Relaxed structures from a DFT study of these cases:
- (tert-butylimido)tris(dimethylamido)tantalum adsorbed on a full inhibitor layer of (dimethylamino)trimethylsilane (bound by SiMe3(NMe2) → SiC5H14N* + ½ H2; 1.9 per nm²) on bare Ru(0001)
- the reaction Ta(NtBu)(NMe2)3 → C10H26N4Ta* + H* (by C-H scission; Ta(NtBu)(NMe2)3 = (tert-butylimido)tris(dimethylamido)tantalum) at a full inhibitor layer of (dimethylamino)trimethylsilane (bound by SiMe3(NMe2) → SiC5H14N* + ½ H2; 1.9 per nm²) on bare Ru(0001)
- the reaction Ta(NtBu)(NMe2)3 → Ta(NtBu)(NMe2)2* + NMe2* (Ta(NtBu)(NMe2)3 = (tert-butylimido)tris(dimethylamido)tantalum) at a full inhibitor layer of (dimethylamino)trimethylsilane (bound by SiMe3(NMe2) → SiC5H14N* + ½ H2; 1.9 per nm²) on bare Ru(0001)
- the reaction [C5H14NSi]* + Ta(NtBu)(NMe2)3 → NMe2* + [C5H14NSi]Ta(NtBu)(NMe2)2* (Ta(NtBu)(NMe2)3 = (tert-butylimido)tris(dimethylamido)tantalum) at a full inhibitor layer of (dimethylamino)trimethylsilane (bound by SiMe3(NMe2) → SiC5H14N* + ½ H2; 1.9 per nm²) on bare Ru(0001)
- (tert-butylimido)tris(dimethylamido)tantalum adsorbed on a full inhibitor layer of (dimethylamino)trimethylsilane (bound by SiMe3(NMe2) → SiC5H14N* + ½ H2; 1.9 per nm²), less one molecule per cell, on bare Ru(0001)
- the reaction Ta(NtBu)(NMe2)3 → Ta(NtBu)(NMe2)2* + NMe2* (Ta(NtBu)(NMe2)3 = (tert-butylimido)tris(dimethylamido)tantalum) at a full inhibitor layer of (dimethylamino)trimethylsilane (bound by SiMe3(NMe2) → SiC5H14N* + ½ H2; 1.9 per nm²), less one molecule per cell, on bare Ru(0001)

They can include metastable forms and reference structures, such as a clean host or a free molecule. Learned potentials proposed many of the starting structures, and made any amorphous part.

A slab (C20H55N6Ru100Si2Ta), relaxed in r2SCAN+rVV10 with the first 50 atoms held:
184
Lattice="13.485 0 0 -6.7425 11.6784 0 0 0 27.5" pbc="T T F"
Ru 0 1.557 6
Ru 2.697 1.557 6
Ru 5.394 1.557 6
Ru 8.091 1.557 6
Ru 10.788 1.557 6
Ru -1.349 3.893 6
Ru 1.348 3.893 6
Ru 4.045 3.893 6
Ru 6.742 3.893 6
Ru 9.439 3.893 6
Ru -2.697 6.229 6
Ru 0 6.229 6
Ru 2.697 6.229 6
Ru 5.394 6.229 6
Ru 8.091 6.229 6
Ru -4.046 8.564 6
Ru -1.349 8.564 6
Ru 1.348 8.564 6
Ru 4.045 8.564 6
Ru 6.742 8.564 6
Ru -5.394 10.9 6
Ru -2.697 10.9 6
Ru 0 10.9 6
Ru 2.697 10.9 6
Ru 5.394 10.9 6
Ru 1.348 0.779 8.126
Ru 4.045 0.779 8.126
Ru 6.742 0.779 8.126
Ru 9.439 0.779 8.126
Ru 12.136 0.779 8.126
Ru 0 3.114 8.126
Ru 2.697 3.114 8.126
Ru 5.394 3.114 8.126
Ru 8.091 3.114 8.126
Ru 10.788 3.114 8.126
Ru -1.349 5.45 8.126
Ru 1.348 5.45 8.126
Ru 4.045 5.45 8.126
Ru 6.742 5.45 8.126
Ru 9.439 5.45 8.126
Ru -2.697 7.786 8.126
Ru 0 7.786 8.126
Ru 2.697 7.786 8.126
Ru 5.394 7.786 8.126
Ru 8.091 7.786 8.126
Ru -4.046 10.121 8.126
Ru -1.349 10.121 8.126
Ru 1.348 10.121 8.126
Ru 4.045 10.121 8.126
Ru 6.742 10.121 8.126
Ru 0.004 1.57 10.247
Ru 2.693 1.565 10.235
Ru 5.386 1.565 10.235
Ru 8.096 1.556 10.245
Ru 10.78 1.559 10.238
Ru 4.045 3.886 10.235
Ru 6.737 3.898 10.218
Ru -2.704 6.222 10.247
Ru -0.002 6.228 10.241
Ru -4.056 8.566 10.241
Ru -1.335 8.56 10.233
Ru -5.383 10.905 10.247
Ru 0.006 10.877 10.245
Ru 2.695 10.891 10.25
Ru 5.385 10.895 10.241
Ru -1.336 3.887 10.251
Ru 1.346 3.89 10.253
Ru 9.429 3.907 10.267
Ru 2.687 6.237 10.254
Ru 5.415 6.238 10.262
Ru 8.074 6.235 10.28
Ru 6.745 8.539 10.285
Ru 1.344 8.573 10.265
Ru 4.053 8.564 10.255
Ru -2.697 10.883 10.259
Ru 1.299 0.77 12.335
Ru 4.024 0.782 12.288
Ru 6.724 0.776 12.258
Ru 9.452 0.804 12.282
Ru 12.129 0.763 12.287
Ru 2.697 3.1 12.275
Ru 8.14 3.103 12.285
Ru 10.76 3.128 12.282
Ru 5.373 3.169 12.315
Ru 9.464 5.406 12.297
Ru -1.356 5.46 12.279
Ru 1.336 5.483 12.287
Ru 3.999 5.47 12.276
Ru -2.652 7.79 12.284
Ru 0.005 7.761 12.292
Ru 2.711 7.781 12.292
Ru 5.4 7.786 12.347
Ru -4.04 10.135 12.286
Ru 4.058 10.08 12.281
Ru 6.739 10.128 12.29
Ru -1.34 10.174 12.345
Ru 0.027 3.154 12.399
Ru 1.379 10.121 12.397
Ru 8.136 7.814 12.475
Ru 6.696 5.377 12.581
C 0.003 0.306 14.038
C -1.166 11.495 14.041
H 6.314 0.719 14.076
H 12.365 0.608 14.151
N 5.838 4.095 14.163
H -2.625 8.108 14.312
H 4.105 5.354 14.413
H 6.727 10.957 14.446
H 4.653 0.279 14.455
H -3.288 6.426 14.458
H 7.471 2.801 14.6
N 8.759 7.98 14.617
H 8.759 0.635 14.715
N 0.104 3.152 14.74
H -4.132 10.012 14.742
N 1.412 10.275 14.709
H 3.342 11.134 14.668
H -1.534 4.458 14.827
C -3.388 7.452 14.818
H 2.904 8.797 14.807
H 3.085 1.824 14.903
H 11.507 2.749 14.909
H 2.017 4.046 14.875
H 9.533 4.398 14.852
C 4.698 4.584 14.945
H 0.661 5.181 14.891
Ta 7.32 6.542 14.887
H 1.266 8.18 14.992
C 6.537 3.157 15.052
C 2.358 11.342 15.099
H 5.886 2.297 15.238
C -1.242 3.488 15.241
H 4.038 3.752 15.208
H 4.792 9.423 15.239
H 7.671 9.649 15.232
Si 0.636 1.51 15.305
C 1.008 4.203 15.25
C 1.928 9.005 15.253
C -4.795 9.286 15.256
H -0.905 8.181 15.449
Si -0.241 10.6 15.379
C 2.454 1.478 15.724
H 2.73 0.439 15.934
C 9.339 4.463 15.929
H 5.044 5.068 15.867
H -3.111 7.47 15.879
H 6.768 3.625 16.014
N 6.183 7.38 15.985
H 3.524 7.101 16.134
C -0.923 9.038 16.12
N 8.246 5.363 16.225
H 2.462 11.412 16.191
H 9.119 3.441 16.278
H -1.255 3.549 16.338
H 2.042 9.062 16.343
H -4.47 9.211 16.305
C 5.048 9.488 16.299
H 1.02 4.219 16.352
H 10.255 4.79 16.439
H -1.955 9.219 16.43
H 5.949 10.096 16.388
H 2.66 2.065 16.625
H 7.145 1.019 16.653
H 4.251 9.997 16.846
C 6.675 0.06 16.872
H 12.196 1.053 16.874
C 5.316 8.095 16.875
C -0.209 1.185 16.958
H -0.351 8.792 17.019
C 4.023 7.297 17.085
H 5.674 0.268 17.264
H 0.202 0.267 17.388
C 7.97 5.304 17.649
H 4.258 6.337 17.55
H -0.018 1.987 17.678
H 3.337 7.832 17.746
H 0.501 11.262 17.676
H 7.123 5.932 17.898
H 7.749 4.27 17.959
H 6.992 8.709 18.114
H 8.841 5.63 18.236
C 5.991 8.294 18.245
H 6.072 7.357 18.797
H 5.403 8.988 18.851

A slab (C10H28N2Ru100Si2), relaxed in r2SCAN+rVV10 with the first 50 atoms held:
142
Lattice="13.485 0 0 -6.7425 11.6784 0 0 0 25" pbc="T T F"
Ru 0 1.557 6
Ru 2.697 1.557 6
Ru 5.394 1.557 6
Ru 8.091 1.557 6
Ru 10.788 1.557 6
Ru -1.349 3.893 6
Ru 1.348 3.893 6
Ru 4.045 3.893 6
Ru 6.742 3.893 6
Ru 9.439 3.893 6
Ru -2.697 6.229 6
Ru 0 6.229 6
Ru 2.697 6.229 6
Ru 5.394 6.229 6
Ru 8.091 6.229 6
Ru -4.046 8.564 6
Ru -1.349 8.564 6
Ru 1.348 8.564 6
Ru 4.045 8.564 6
Ru 6.742 8.564 6
Ru -5.394 10.9 6
Ru -2.697 10.9 6
Ru 0 10.9 6
Ru 2.697 10.9 6
Ru 5.394 10.9 6
Ru 1.348 0.779 8.126
Ru 4.045 0.779 8.126
Ru 6.742 0.779 8.126
Ru 9.439 0.779 8.126
Ru 12.136 0.779 8.126
Ru 0 3.114 8.126
Ru 2.697 3.114 8.126
Ru 5.394 3.114 8.126
Ru 8.091 3.114 8.126
Ru 10.788 3.114 8.126
Ru -1.349 5.45 8.126
Ru 1.348 5.45 8.126
Ru 4.045 5.45 8.126
Ru 6.742 5.45 8.126
Ru 9.439 5.45 8.126
Ru -2.697 7.786 8.126
Ru 0 7.786 8.126
Ru 2.697 7.786 8.126
Ru 5.394 7.786 8.126
Ru 8.091 7.786 8.126
Ru -4.046 10.121 8.126
Ru -1.349 10.121 8.126
Ru 1.348 10.121 8.126
Ru 4.045 10.121 8.126
Ru 6.742 10.121 8.126
Ru 2.695 1.565 10.24
Ru 5.396 1.568 10.245
Ru 8.094 1.559 10.245
Ru 6.741 3.893 10.246
Ru -0.002 6.227 10.249
Ru -1.346 8.559 10.225
Ru 4.046 8.566 10.248
Ru -2.698 10.887 10.249
Ru 5.386 10.891 10.245
Ru 0.006 1.568 10.252
Ru 10.776 1.562 10.251
Ru -1.341 3.887 10.259
Ru 1.347 3.887 10.263
Ru 4.045 3.894 10.256
Ru 9.438 3.897 10.261
Ru -2.699 6.227 10.252
Ru 2.696 6.228 10.257
Ru 5.393 6.231 10.251
Ru 8.092 6.231 10.251
Ru -4.049 8.565 10.25
Ru 1.341 8.571 10.261
Ru 6.741 8.558 10.26
Ru -5.385 10.908 10.257
Ru 0.008 10.888 10.25
Ru 2.688 10.895 10.257
Ru 12.124 0.748 12.294
Ru 1.3 0.761 12.336
Ru 4.04 0.768 12.299
Ru 6.721 0.798 12.299
Ru 9.442 0.803 12.294
Ru 2.722 3.12 12.295
Ru 8.1 3.125 12.303
Ru 10.75 3.125 12.298
Ru 5.382 3.154 12.301
Ru 4.047 5.449 12.306
Ru 6.742 5.442 12.304
Ru -1.361 5.48 12.291
Ru 1.355 5.47 12.295
Ru 9.44 5.457 12.304
Ru -2.704 7.786 12.299
Ru -0.02 7.761 12.29
Ru 2.711 7.767 12.295
Ru 5.388 7.778 12.308
Ru 8.097 7.781 12.305
Ru -4.043 10.08 12.302
Ru 4.043 10.092 12.287
Ru 6.76 10.113 12.32
Ru -1.354 10.166 12.331
Ru 0.01 3.146 12.407
Ru 1.376 10.094 12.411
C 0.047 0.228 14.033
C -1.175 11.512 14.026
H 12.393 0.452 14.153
H 6.34 0.69 14.171
H 4.651 0.283 14.467
H 6.862 10.882 14.47
N 0.003 3.113 14.724
N 1.325 10.097 14.729
H 11.425 2.589 14.841
H -1.724 4.327 14.814
H -1.058 7.93 14.846
H 3.216 11.023 14.845
H 8.597 0.478 14.873
H 3.052 2.025 14.932
H 1.878 4.098 14.945
H 0.464 5.163 14.91
H 1.288 7.98 14.923
H 2.901 8.708 14.946
C -1.377 3.365 15.204
C 2.202 11.181 15.229
Si 0.617 1.49 15.288
C 0.844 4.201 15.275
C 1.865 8.833 15.282
Si -0.405 10.334 15.261
C -1.244 8.704 15.597
H -2.327 8.87 15.6
C 2.433 1.555 15.7
H 2.775 0.52 15.809
H -1.417 3.395 16.299
H 2.238 11.189 16.326
H 0.808 4.209 16.375
H 1.855 8.848 16.382
H -0.954 8.324 16.582
H 2.596 2.066 16.654
H 6.748 0.563 16.846
H 12.173 0.927 16.801
C -0.237 1.084 16.912
C -0.38 11.223 16.917
H 0.191 0.154 17.297
H -1.41 11.287 17.282
H -0.082 1.852 17.675
H 0.197 10.687 17.676
